Relaxed point defects in Cs2SmLaS4 (Pmma)

Each is one defect in a periodic cell, named by the atoms that it adds and removes. Nearby atoms may have rearranged, and its site needn't be the most stable one. Unless it was free, the lattice is the bulk crystal's, which may come from another functional.

Cs in place of one S atom (Cs17La8S31Sm8, charge -1), relaxed in r2SCAN:
64
Lattice="0 8.5021 -7.3686 0 -8.5021 -7.3686 -16.1497 0 0" pbc="T T T"
S -6.554 0.016 -12.353
S -1.403 0.101 -12.411
Cs -11.967 -0.147 -12.171
La -16.112 -2.061 -11.126
La -8.044 -2.114 -11.051
La -8.084 2.117 -11.058
La -0.251 2.124 -10.63
Cs -4.074 0.078 -9.889
Cs -4.075 4.17 -9.889
Cs -3.999 -4.27 -9.826
S -9.571 -4.228 -9.794
S -9.573 -0.003 -9.76
S -14.604 0.064 -9.798
S -14.602 4.182 -9.797
S -9.566 4.251 -9.766
S -14.637 -4.222 -9.702
Cs -11.949 -6.378 -8.837
S -1.675 -1.906 -8.684
S -1.673 6.153 -8.684
Cs -12.15 -2.107 -8.594
Cs -12.133 2.125 -8.582
Cs -12.15 6.354 -8.595
S -6.573 -6.378 -8.546
S -6.551 -2.129 -8.539
S -6.58 2.124 -8.539
S -6.551 6.376 -8.538
S -1.334 -6.379 -8.429
S -1.666 2.125 -8.321
Sm -0.284 -3.825 -7.586
Sm -0.282 8.073 -7.584
Sm -8.069 -4.25 -7.378
Sm -8.067 0.002 -7.357
Sm -8.067 4.245 -7.357
Sm -16.13 0.04 -7.293
Sm -16.129 4.208 -7.293
Cs -14.613 -6.376 -6.268
S -9.658 -6.377 -6.2
Cs -3.976 -6.378 -6.192
S -14.6 -2.231 -6.245
S -9.561 -2.127 -6.189
S -9.583 2.125 -6.179
S -9.561 6.374 -6.19
S -14.601 6.477 -6.242
Cs -3.994 -2.112 -6.107
S -14.577 2.125 -6.149
Cs -3.993 6.36 -6.107
Cs -4.03 2.124 -6.016
S -1.406 -4.357 -5.044
S -6.562 -4.272 -4.979
Cs -12.175 -0.033 -4.928
S -6.55 -0.007 -4.95
S -1.508 -0.012 -4.896
Cs -12.174 4.28 -4.927
S -6.556 4.256 -4.944
S -1.512 4.259 -4.899
Cs -11.967 -4.107 -4.802
La -16.109 -2.198 -3.76
La -8.044 -2.128 -3.682
La -16.086 2.126 -3.669
La -8.069 2.118 -3.695
Cs -4.001 0.016 -2.458
S -9.578 -0.027 -2.421
S -14.64 -0.034 -2.336
Sm -8.069 -0.004 -0.009

Cs in place of one S atom (Cs17La8S31Sm8, charge -3), relaxed in r2SCAN:
64
Lattice="0 8.5021 -7.3686 0 -8.5021 -7.3686 -16.1497 0 0" pbc="T T T"
Sm -16.141 -0.002 -14.714
Cs -12.084 -0.001 -12.506
S -1.638 0.002 -12.434
S -6.563 0 -12.327
La -0.045 -2.089 -11.089
La -0.039 2.084 -11.087
La -8.098 -2.119 -11.049
La -8.097 2.119 -11.048
S -9.568 -4.272 -9.773
S -14.598 -4.241 -9.779
Cs -3.956 -4.24 -9.819
S -9.644 0.001 -9.776
Cs -3.916 -0.002 -9.826
S -14.598 4.239 -9.779
Cs -3.958 4.24 -9.818
S -9.567 4.272 -9.774
Cs -14.218 0 -9.716
Cs -12.174 -6.4 -8.625
S -1.514 -6.364 -8.564
S -6.567 -2.117 -8.56
S -6.572 2.115 -8.555
Cs -12.174 6.397 -8.627
S -6.543 6.377 -8.552
S -1.515 6.362 -8.564
S -6.545 -6.377 -8.547
Cs -12.026 -2.346 -8.462
S -1.563 -2.161 -8.518
S -1.563 2.16 -8.519
Cs -12.026 2.348 -8.461
Sm -16.133 -4.235 -7.385
Sm -8.046 -4.25 -7.373
Sm -8.089 -0.004 -7.38
Sm -16.132 4.235 -7.383
Sm -8.045 4.255 -7.374
Sm -0.102 -0.001 -7.261
S -14.61 -6.382 -6.223
S -9.555 -6.374 -6.213
Cs -3.969 -6.354 -6.174
S -14.613 -2.126 -6.193
S -9.551 -2.14 -6.164
Cs -3.978 -2.127 -6.157
S -14.613 2.124 -6.194
S -9.545 2.139 -6.168
Cs -3.978 2.126 -6.156
S -14.608 6.381 -6.222
S -9.559 6.372 -6.211
Cs -3.968 6.351 -6.173
S -6.549 -4.266 -4.96
S -1.553 -4.266 -4.957
Cs -12.173 -0.001 -4.961
S -6.553 0.001 -4.967
S -6.55 4.263 -4.96
S -1.554 4.26 -4.959
Cs -12.188 -4.295 -4.901
S -1.596 -0.001 -4.918
Cs -12.188 4.294 -4.902
La -16.125 -2.151 -3.69
La -8.049 -2.129 -3.683
La -8.05 2.128 -3.68
La -16.125 2.15 -3.692
S -14.609 0 -2.437
S -9.571 -0.002 -2.423
Cs -3.96 -0.001 -2.413
Sm -8.057 -0.002 -0.014

Cs in place of one S atom (Cs17La8S31Sm8, charge +2, atomic moments summing to 0.4 μB), relaxed in r2SCAN:
64
Lattice="0 8.5021 -7.3686 0 -8.5021 -7.3686 -16.1497 0 0" pbc="T T T"
S -1.363 0.119 -12.44
S -6.555 0.014 -12.347
Cs -11.853 -0.179 -12.166
La -16.087 -2.036 -11.14
La -8.028 -2.125 -11.04
La -8.059 2.121 -11.041
La -0.372 2.123 -10.607
Cs -4.062 -4.259 -9.814
S -9.567 -4.231 -9.786
S -9.551 -0.004 -9.752
S -14.647 0.138 -9.84
Cs -4.153 0.053 -9.843
S -14.646 4.107 -9.839
S -9.549 4.249 -9.753
Cs -4.153 4.192 -9.844
S -14.649 -4.204 -9.684
Cs -11.889 -6.378 -8.808
S -1.614 -1.871 -8.703
S -1.615 6.118 -8.703
Cs -12.075 -2.089 -8.581
Cs -12.07 2.124 -8.558
Cs -12.076 6.334 -8.581
S -6.574 -6.379 -8.538
S -6.549 -2.132 -8.531
S -6.573 2.123 -8.526
S -6.549 6.378 -8.531
S -1.298 -6.379 -8.416
S -1.64 2.123 -8.257
Sm -0.31 -3.847 -7.62
Sm -0.311 8.094 -7.619
Sm -8.058 -4.247 -7.375
Sm -8.058 8.493 -7.374
Sm -8.053 0.004 -7.349
Sm -16.106 0.05 -7.266
Sm -16.107 4.196 -7.266
Sm -8.053 4.241 -7.348
S -14.637 -2.239 -6.263
S -14.639 6.485 -6.263
S -9.651 -6.379 -6.182
Cs -4.042 -6.379 -6.19
S -9.54 -2.119 -6.18
S -9.559 2.123 -6.166
S -9.539 6.365 -6.18
Cs -14.555 -6.38 -6.143
Cs -4.049 -2.112 -6.116
S -14.586 2.124 -6.113
Cs -4.05 6.358 -6.116
Cs -4.08 2.123 -6.004
S -1.364 -4.375 -5.073
S -6.556 -4.272 -4.978
Cs -12.08 -0.02 -4.941
S -6.545 -0.011 -4.944
S -1.454 -0.033 -4.911
Cs -12.08 4.266 -4.941
S -6.545 4.256 -4.943
S -1.455 4.279 -4.913
Cs -11.854 -4.077 -4.798
La -16.086 -2.222 -3.771
La -8.027 -2.131 -3.672
La -8.05 2.122 -3.683
La -16.088 2.124 -3.635
S -9.568 -0.026 -2.418
Cs -4.063 0.004 -2.446
S -14.652 -0.052 -2.316

Cs in place of one S atom (Cs17La8S31Sm8, charge -2, atomic moments summing to 0.3 μB), loosely relaxed in r2SCAN:
64
Lattice="0 8.5021 -7.3686 0 -8.5021 -7.3686 -16.1497 0 0" pbc="T T T"
Sm -16.137 0.001 -14.723
Cs -12.048 0 -12.499
S -1.637 -0.001 -12.445
S -6.559 -0.002 -12.336
La -8.081 -2.117 -11.052
La -0.064 -2.117 -11.123
La -8.08 2.114 -11.052
La -0.062 2.112 -11.124
S -9.562 -4.268 -9.781
S -14.589 -4.236 -9.776
Cs -3.964 -4.238 -9.809
S -9.645 -0.002 -9.781
Cs -3.936 -0.001 -9.83
S -14.591 4.235 -9.777
Cs -3.965 4.236 -9.809
S -9.56 4.268 -9.781
Cs -14.256 -0.001 -9.711
Cs -12.156 -6.394 -8.623
S -1.503 -6.359 -8.562
S -6.572 -2.114 -8.559
S -6.571 2.113 -8.558
Cs -12.157 6.393 -8.624
S -1.501 6.358 -8.561
S -6.554 -6.374 -8.548
Cs -12.003 -2.342 -8.469
S -1.517 -2.134 -8.526
S -1.517 2.133 -8.528
Cs -12.002 2.343 -8.467
S -6.556 6.373 -8.547
Sm -8.046 -4.253 -7.376
Sm -16.131 -4.237 -7.39
Sm -8.086 -0.001 -7.379
Sm -16.131 4.234 -7.388
Sm -8.046 4.25 -7.373
Sm -0.151 0 -7.174
S -14.611 -6.378 -6.209
S -9.557 -6.37 -6.208
Cs -3.986 -6.357 -6.184
S -14.637 -2.107 -6.204
S -9.545 -2.14 -6.169
Cs -4.001 -2.128 -6.168
S -14.636 2.106 -6.201
S -9.546 2.137 -6.168
Cs -4.001 2.128 -6.168
S -14.612 6.378 -6.21
S -9.555 6.371 -6.21
Cs -3.985 6.355 -6.182
S -6.554 -4.262 -4.964
S -1.561 -4.259 -4.972
Cs -12.155 0 -4.955
S -6.55 0.001 -4.978
S -6.553 4.261 -4.963
S -1.562 4.255 -4.973
Cs -12.176 -4.278 -4.899
S -1.616 0 -4.885
Cs -12.176 4.276 -4.898
La -16.124 -2.16 -3.664
La -8.046 -2.12 -3.683
La -8.046 2.121 -3.682
La -16.124 2.161 -3.664
S -14.6 0 -2.437
S -9.575 -0.001 -2.42
Cs -3.968 0 -2.394
Sm -8.057 0.001 -0.017

Cs in place of one La atom (Cs17La7S32Sm8, charge -2), relaxed in r2SCAN:
64
Lattice="0 8.5021 -7.3686 0 -8.5021 -7.3686 -16.1497 0 0" pbc="T T T"
Sm -8.06 0.001 -14.734
S -1.681 -0.268 -12.554
S -6.555 0.004 -12.335
Cs -12.217 0.06 -12.249
La -8.078 -2.112 -11.058
La -0.002 -2.074 -11.053
La -8.077 2.125 -11.059
Cs -0.004 2.124 -11.052
Cs -3.935 0.059 -9.862
Cs -3.935 4.191 -9.862
S -9.554 -4.25 -9.781
S -14.636 -4.247 -9.839
Cs -3.992 -4.207 -9.792
S -9.592 0.004 -9.769
S -9.592 4.245 -9.768
S -14.47 -0.266 -9.559
S -14.469 4.514 -9.559
Cs -12.117 -6.378 -8.744
S -6.568 -6.377 -8.553
S -1.552 -6.377 -8.58
S -6.596 -2.107 -8.564
S -1.522 -2.067 -8.585
Cs -12.193 2.125 -8.595
S -1.522 6.317 -8.585
S -6.596 6.357 -8.563
Cs -12.114 -2.283 -8.509
S -6.591 2.125 -8.539
Cs -12.114 6.532 -8.51
S -1.614 2.124 -8.201
Sm -8.06 -4.253 -7.366
Sm -0.012 -4.252 -7.391
Sm -16.14 0 -7.354
Sm -8.092 0.001 -7.366
Sm -16.14 4.249 -7.355
Sm -8.092 4.248 -7.366
S -14.543 -6.377 -6.536
S -9.569 -6.377 -6.204
S -14.633 -2.184 -6.155
S -9.564 -2.145 -6.181
Cs -4.041 -1.968 -6.231
S -14.603 2.125 -6.158
S -9.59 2.125 -6.19
Cs -4.041 6.217 -6.231
S -14.633 6.434 -6.154
S -9.563 6.395 -6.181
Cs -3.961 -6.377 -6.145
Cs -4.036 2.125 -5.994
S -1.682 -3.985 -5.185
S -6.556 -4.256 -4.967
S -6.595 -0.002 -4.953
S -6.595 4.251 -4.954
Cs -12.218 -4.312 -4.88
Cs -12.162 -0.045 -4.95
S -1.512 -0.005 -4.903
Cs -12.16 4.294 -4.95
S -1.513 4.254 -4.904
La -0.002 -2.181 -3.684
La -8.078 -2.141 -3.689
La -8.078 2.124 -3.689
La -0.001 2.124 -3.684
S -14.638 -0.006 -2.471
S -9.554 -0.002 -2.413
Cs -3.992 -0.046 -2.423
Sm -0.011 -0.001 -0.022

Cs in place of one Sm atom (Cs17La8S32Sm7, charge -2), loosely relaxed in r2SCAN:
64
Lattice="0 8.5021 -7.3686 0 -8.5021 -7.3686 -16.1497 0 0" pbc="T T T"
Cs -12.198 0 -12.312
S -6.573 -0.005 -12.324
S -1.716 -0.003 -11.912
La -8.092 -2.127 -11.051
La -8.093 2.12 -11.054
La -0.01 -2.129 -11.036
La -0.008 2.118 -11.038
Cs -4.041 -4.072 -9.905
Cs -4.041 4.069 -9.905
S -9.579 -4.27 -9.762
S -14.586 -0.004 -9.767
S -9.606 -0.004 -9.772
S -9.574 4.269 -9.763
S -14.606 -4.278 -9.744
S -14.611 4.271 -9.745
Cs -4.052 -0.003 -9.616
S -1.666 -6.03 -8.766
S -1.667 6.021 -8.768
S -6.551 -6.383 -8.558
Cs -12.147 -2.162 -8.601
Cs -12.145 2.157 -8.6
Cs -12.185 -6.419 -8.541
S -6.618 -2.132 -8.533
S -1.502 -2.098 -8.501
S -6.606 2.129 -8.545
S -1.497 2.094 -8.495
Cs -12.19 6.414 -8.541
S -6.57 6.376 -8.544
Sm -8.073 -4.282 -7.373
Sm 0 -4.239 -7.371
Sm -16.148 -0.008 -7.368
Sm -8.07 0.007 -7.372
Sm -16.146 4.239 -7.366
Sm -8.073 4.257 -7.37
Cs 0.002 8.497 -7.369
S -9.586 -6.383 -6.176
Cs -3.957 -6.418 -6.196
S -14.643 -2.101 -6.235
S -9.524 -2.131 -6.202
S -14.648 2.091 -6.239
S -9.535 2.126 -6.189
S -9.569 6.379 -6.188
Cs -3.954 6.413 -6.192
Cs -3.997 -2.161 -6.14
Cs -4 2.156 -6.136
S -14.481 -6.026 -5.971
S -14.477 6.024 -5.966
Cs -12.094 0 -5.114
S -6.574 -4.269 -4.977
S -1.535 -4.278 -4.99
S -6.544 -0.001 -4.967
S -1.559 -0.001 -4.969
S -6.572 4.268 -4.977
S -1.537 4.271 -4.992
Cs -12.104 -4.074 -4.831
Cs -12.105 4.068 -4.831
La -16.137 -2.123 -3.697
La -8.051 -2.123 -3.678
La -16.137 2.121 -3.698
La -8.051 2.122 -3.676
S -14.429 -0.001 -2.824
S -9.583 -0.003 -2.424
Cs -3.947 0 -2.424
Sm -8.075 0.009 -0.008

Cs in place of one Sm atom (Cs17La8S32Sm7, charge -1, atomic moments summing to 0.6 μB), relaxed in r2SCAN:
64
Lattice="0 8.5021 -7.3686 0 -8.5021 -7.3686 -16.1497 0 0" pbc="T T T"
Cs -12.172 -0.002 -12.297
S -6.561 -0.003 -12.323
S -1.706 -0.002 -11.929
La -8.092 -2.124 -11.057
La -8.092 2.118 -11.058
La -0.035 -2.133 -11.014
La -0.038 2.127 -11.009
Cs -4.064 -4.101 -9.887
Cs -4.065 4.096 -9.887
S -14.613 -4.263 -9.751
S -9.58 -4.27 -9.764
S -14.616 -0.004 -9.78
S -9.606 -0.002 -9.77
S -14.615 4.259 -9.75
S -9.578 4.266 -9.764
Cs -4.076 -0.003 -9.638
S -1.639 -6.042 -8.749
S -1.638 6.036 -8.75
Cs -12.16 -6.405 -8.557
S -6.558 -6.383 -8.552
Cs -12.134 -2.151 -8.603
Cs -12.135 2.146 -8.603
Cs -12.16 6.4 -8.557
S -6.561 6.379 -8.55
S -6.61 -2.134 -8.539
S -1.508 -2.098 -8.499
S -6.609 2.13 -8.54
S -1.51 2.094 -8.496
Sm -8.073 -4.274 -7.369
Sm -16.147 -4.209 -7.371
Sm -16.147 -0.002 -7.369
Sm -8.073 -0.001 -7.367
Sm -16.146 4.204 -7.368
Sm -8.073 4.267 -7.367
S -9.587 -6.384 -6.186
Cs -3.985 -6.406 -6.18
S -14.638 -2.098 -6.236
S -9.536 -2.135 -6.199
S -14.638 2.093 -6.234
S -9.538 2.13 -6.197
S -9.585 6.38 -6.188
Cs -3.984 6.4 -6.179
Cs -4.011 -2.151 -6.134
Cs -4.011 2.146 -6.132
S -14.511 -6.041 -5.983
S -14.507 6.037 -5.985
Cs -12.068 -0.002 -5.098
S -6.565 -4.271 -4.973
S -1.529 -4.263 -4.988
S -6.536 -0.001 -4.966
S -1.529 -0.002 -4.958
S -6.564 4.265 -4.973
S -1.529 4.257 -4.987
Cs -12.08 4.095 -4.85
Cs -12.08 -4.101 -4.85
La -16.112 -2.13 -3.72
La -8.052 -2.122 -3.682
La -16.112 2.126 -3.719
La -8.053 2.118 -3.681
S -14.439 -0.002 -2.808
S -9.584 -0.003 -2.415
Cs -3.973 -0.002 -2.44
Cs -16.148 -0.003 -0.001
Sm -8.072 0 -0.001

La in place of one S atom (Cs16La9S31Sm8, charge +1, atomic moments summing to 0.8 μB), loosely relaxed in r2SCAN:
64
Lattice="0 8.5021 -7.3686 0 -8.5021 -7.3686 -16.1497 0 0" pbc="T T T"
S -1.401 0.077 -12.532
S -6.529 0.011 -12.342
Cs -12.022 -0.056 -12.199
La -16.095 -1.986 -11.149
La -8.038 -2.118 -11.04
La -8.048 2.124 -11.046
La -0.049 2.121 -10.558
S -14.576 -4.134 -9.888
Cs -4.103 0.093 -9.872
Cs -4.104 4.155 -9.872
Cs -4.055 -4.253 -9.789
S -9.552 -4.245 -9.77
S -9.545 0.005 -9.753
S -9.545 4.244 -9.752
S -14.603 -0.06 -9.594
S -14.606 4.307 -9.597
Cs -12.047 -6.379 -8.665
S -1.648 -1.888 -8.676
S -1.65 6.134 -8.678
S -6.546 -6.378 -8.551
Cs -12.035 -2.134 -8.563
Cs -12.072 2.125 -8.583
Cs -12.035 6.384 -8.564
S -6.532 -2.116 -8.541
S -6.555 2.124 -8.515
S -6.533 6.364 -8.54
S -1.15 -6.379 -8.375
S -1.607 2.125 -8.257
Sm -0.101 -3.795 -7.731
Sm -0.104 8.039 -7.733
Sm -8.047 -4.252 -7.365
Sm -8.047 8.5 -7.366
Sm -8.046 -0.002 -7.347
Sm -16.14 0.056 -7.257
Sm -16.14 4.193 -7.258
Sm -8.046 4.249 -7.347
S -9.558 -6.379 -6.185
Cs -4.045 -6.378 -6.22
S -14.625 -2.154 -6.242
S -9.53 -2.138 -6.177
S -9.543 2.124 -6.174
S -14.624 6.403 -6.243
S -9.529 6.386 -6.177
Cs -4.043 -2.11 -6.122
S -14.604 2.126 -6.14
Cs -4.042 6.358 -6.122
Cs -4.066 2.124 -6
La -15.697 -6.385 -5.895
S -1.394 -4.335 -5.16
S -6.528 -4.267 -4.973
Cs -12.033 -0.017 -4.953
Cs -12.031 4.266 -4.954
S -6.535 -0.012 -4.935
S -1.474 -0.034 -4.85
S -6.535 4.26 -4.934
Cs -12.021 -4.196 -4.829
S -1.47 4.282 -4.848
La -16.094 -2.262 -3.78
La -8.037 -2.137 -3.674
La -8.051 2.123 -3.678
La -16.079 2.121 -3.645
S -14.573 -0.12 -2.515
S -9.552 -0.011 -2.402
Cs -4.056 -0.002 -2.421

La in place of one S atom (Cs16La9S31Sm8, charge +3, atomic moments summing to 0.9 μB), loosely relaxed in r2SCAN:
64
Lattice="0 8.5021 -7.3686 0 -8.5021 -7.3686 -16.1497 0 0" pbc="T T T"
Sm -8.038 0.002 -14.733
S -1.266 0.22 -12.555
La -15.159 2.114 -12.538
Cs -11.856 -0.094 -12.316
S -6.507 0.007 -12.327
La -16.063 -2.007 -11.191
La -8.047 -2.121 -11.041
La -8.033 2.122 -11.046
La -0.984 2.125 -10.378
S -14.839 0.363 -10.031
S -14.838 3.888 -10.018
S -14.564 -4.129 -9.901
S -9.568 -4.239 -9.753
Cs -4.061 -4.239 -9.79
S -9.554 0.015 -9.767
S -9.55 4.233 -9.766
Cs -4.244 -0.021 -9.749
Cs -4.243 4.268 -9.749
S -1.481 -1.895 -8.699
S -1.482 6.145 -8.696
Cs -12.029 -6.378 -8.623
S -6.545 -6.379 -8.562
Cs -12.014 -2.057 -8.637
Cs -12.056 2.125 -8.612
Cs -12.016 6.305 -8.637
S -6.541 -2.131 -8.532
S -6.549 2.124 -8.502
S -6.541 6.379 -8.531
S -1.157 -6.375 -8.431
S -1.777 2.122 -7.89
Sm -0.034 -3.915 -7.718
Sm -8.037 -4.255 -7.365
Sm -8.055 -0.001 -7.343
Sm -16.108 4.205 -7.254
Sm -8.055 4.248 -7.342
Sm -16.109 0.046 -7.249
Cs -4.075 -6.378 -6.253
S -14.598 -2.118 -6.289
S -14.595 6.36 -6.288
S -9.555 -6.377 -6.177
S -9.538 -2.133 -6.191
S -14.58 2.123 -6.189
S -9.545 2.123 -6.192
S -9.538 6.38 -6.191
Cs -4.046 -2.124 -6.128
Cs -4.044 6.372 -6.127
Cs -4.2 2.124 -5.815
S -1.257 -4.478 -5.19
S -6.508 -4.263 -4.957
Cs -11.986 0.009 -4.954
Cs -11.986 4.239 -4.953
Cs -11.855 -4.157 -4.94
S -1.406 -0.07 -4.899
S -6.565 -0.031 -4.927
S -6.565 4.279 -4.926
S -1.41 4.314 -4.902
La -16.06 -2.253 -3.814
La -8.046 -2.132 -3.672
La -16.052 2.126 -3.681
La -8.084 2.124 -3.668
S -14.567 -0.124 -2.537
S -9.568 -0.015 -2.385
Cs -4.06 -0.016 -2.421
Sm -0.028 -0.332 -0.343

La in place of one S atom (Cs16La9S31Sm8, charge +5), relaxed in r2SCAN:
64
Lattice="0 8.5021 -7.3686 0 -8.5021 -7.3686 -16.1497 0 0" pbc="T T T"
S -1.233 0.3 -12.694
La -15.157 2.122 -12.523
Cs -11.833 -0.103 -12.285
S -6.544 0.012 -12.331
La -0.041 -1.986 -11.225
La -8.078 -2.112 -11.041
La -8.069 2.127 -11.047
La -1.074 2.114 -10.355
S -14.979 0.402 -10.051
S -14.583 -3.923 -10.016
S -14.985 3.836 -10.05
S -9.582 -4.232 -9.759
Cs -4.214 -4.19 -9.816
S -9.586 0.024 -9.772
Cs -4.354 -0.004 -9.75
S -9.584 4.23 -9.771
Cs -4.352 4.254 -9.751
Cs -11.947 -6.376 -8.709
S -1.55 -1.839 -8.721
S -1.55 6.084 -8.717
S -6.563 -6.375 -8.566
Cs -11.972 -2.045 -8.634
Cs -12.053 2.128 -8.622
Cs -11.968 6.298 -8.634
S -6.583 -2.125 -8.526
S -6.601 2.127 -8.497
S -6.581 6.379 -8.526
S -1.856 2.12 -7.903
S -15.343 -6.382 -7.835
Sm -16.104 -3.728 -7.736
Sm -16.097 7.967 -7.734
Sm -8.069 -8.497 -7.365
Sm -8.07 -4.254 -7.365
Sm -8.092 0.006 -7.34
Sm -8.09 4.248 -7.341
Sm -0.021 0.083 -7.217
Sm -0.022 4.156 -7.218
S -14.617 -2.095 -6.305
S -14.613 6.331 -6.306
S -9.614 -6.375 -6.184
Cs -4.222 -6.379 -6.219
S -9.564 -2.144 -6.187
S -14.589 2.12 -6.183
S -9.578 2.127 -6.191
S -9.564 6.396 -6.188
Cs -4.129 -2.098 -6.127
Cs -4.126 6.349 -6.124
Cs -4.271 2.128 -5.801
S -1.236 -4.566 -5.325
S -6.544 -4.261 -4.963
Cs -11.941 -0.017 -4.967
Cs -11.939 4.266 -4.966
Cs -11.832 -4.147 -4.914
S -6.603 -0.034 -4.927
S -6.603 4.289 -4.928
S -1.383 0.054 -4.832
S -1.386 4.186 -4.832
La -0.046 -2.281 -3.856
La -8.077 -2.137 -3.672
La -15.82 2.121 -3.672
La -8.107 2.127 -3.677
S -14.586 -0.341 -2.652
Cs -4.214 -0.059 -2.446
S -9.582 -0.016 -2.391

La in place of one S atom (Cs16La9S31Sm8, charge -1), loosely relaxed in r2SCAN:
64
Lattice="0 8.5021 -7.3686 0 -8.5021 -7.3686 -16.1497 0 0" pbc="T T T"
Sm -16.143 0 -14.734
Cs -12.147 0.001 -12.373
S -1.59 0 -12.413
S -6.564 -0.001 -12.336
La -8.068 -2.121 -11.046
La -16.106 -1.975 -10.972
La -16.103 1.978 -10.974
La -8.069 2.12 -11.048
S -14.594 -4.263 -9.75
S -9.582 -4.254 -9.772
Cs -3.985 -4.24 -9.833
La -14.363 -0.005 -9.766
S -9.619 0 -9.772
Cs -3.972 -0.001 -9.81
Cs -3.985 4.238 -9.832
S -9.581 4.254 -9.771
S -14.59 4.261 -9.749
Cs -12.122 -6.405 -8.604
S -6.565 -6.376 -8.557
S -1.489 -6.374 -8.586
Cs -12.123 6.403 -8.607
S -6.569 6.376 -8.557
S -1.49 6.375 -8.585
Cs -12.075 -2.226 -8.532
S -1.568 -2.19 -8.489
S -6.575 -2.125 -8.541
S -6.574 2.122 -8.544
Cs -12.075 2.226 -8.532
S -1.571 2.188 -8.492
Sm -0.018 0.002 -7.472
Sm -16.132 -4.268 -7.365
Sm -8.062 -4.258 -7.373
Sm -8.069 0 -7.374
Sm -16.134 4.265 -7.369
Sm -8.06 4.253 -7.372
S -14.619 -6.406 -6.222
S -9.559 -6.388 -6.19
Cs -3.993 -6.358 -6.168
S -14.609 -2.155 -6.207
S -9.562 -2.137 -6.189
S -9.564 2.135 -6.186
S -14.607 2.156 -6.206
S -14.622 6.404 -6.22
S -9.556 6.387 -6.192
Cs -3.993 6.356 -6.168
Cs -3.99 -2.146 -6.119
Cs -3.99 2.146 -6.119
S -6.568 -4.256 -4.964
Cs -12.143 -0.001 -4.956
S -6.562 -0.001 -4.969
S -1.48 -0.003 -5.03
S -6.569 4.255 -4.963
Cs -12.153 -4.3 -4.905
S -1.458 -4.332 -4.918
Cs -12.151 4.297 -4.906
S -1.454 4.333 -4.916
La -16.112 -2.15 -3.712
La -8.066 -2.126 -3.686
La -16.113 2.146 -3.714
La -8.066 2.125 -3.683
Cs -3.986 0 -2.469
S -14.613 0 -2.442
S -9.577 -0.002 -2.422
Sm -8.062 0.002 -0.014

La in place of one S atom (Cs16La9S31Sm8, charge -3), loosely relaxed in r2SCAN:
64
Lattice="0 8.5021 -7.3686 0 -8.5021 -7.3686 -16.1497 0 0" pbc="T T T"
Sm -8.068 0.02 -14.701
Sm -0.053 0.09 -14.657
S -1.619 -0.061 -12.293
S -6.541 -0.008 -12.305
Cs -12.037 -0.248 -12.103
La -16.071 2.125 -11.239
La -8.066 2.124 -11.053
La -8.058 -2.127 -11.038
La -0.011 -2.131 -11.034
S -14.616 -4.279 -9.794
S -9.563 -4.251 -9.763
Cs -4.015 -4.224 -9.82
Cs -3.986 0.007 -9.796
Cs -3.985 4.241 -9.795
S -14.598 -0.072 -9.747
S -9.568 -0.004 -9.744
S -14.596 4.32 -9.746
S -9.567 4.252 -9.744
Cs -12.012 -6.379 -8.736
S -1.639 -6.379 -8.611
Cs -12.16 2.124 -8.646
S -1.464 2.123 -8.613
S -6.568 -6.378 -8.544
Cs -12.153 -2.205 -8.507
S -6.55 -2.13 -8.536
S -1.517 -2.136 -8.529
S -6.524 2.125 -8.542
S -6.55 6.377 -8.535
S -1.518 6.383 -8.53
Cs -12.155 6.453 -8.507
Sm -16.142 -0.02 -7.4
Sm -8.056 0.001 -7.368
Sm -8.057 4.249 -7.367
Sm -16.142 4.267 -7.4
Sm -8.067 -4.275 -7.333
Sm -0.053 -4.346 -7.288
La -14.381 -6.38 -6.207
S -9.63 -6.379 -6.16
S -9.554 -2.112 -6.187
Cs -4.018 -2.118 -6.156
S -14.653 2.123 -6.194
S -9.575 2.125 -6.193
Cs -3.999 2.124 -6.172
S -9.555 6.361 -6.187
Cs -4.018 6.366 -6.156
Cs -4.017 -6.378 -6.131
S -14.661 -2.074 -6.145
S -14.661 6.32 -6.145
S -6.541 0.006 -4.957
S -1.537 0.012 -4.974
S -6.542 4.241 -4.956
S -1.54 4.235 -4.975
S -6.542 -4.245 -4.935
S -1.621 -4.194 -4.926
Cs -12.125 0.019 -4.934
Cs -12.126 4.228 -4.934
Cs -12.037 -4.005 -4.734
La -8.058 -2.125 -3.669
La -0.011 -2.127 -3.665
La -8.053 2.122 -3.682
La -0.016 2.126 -3.643
Cs -4.016 -0.03 -2.452
S -14.618 0.025 -2.426
S -9.566 -0.003 -2.394
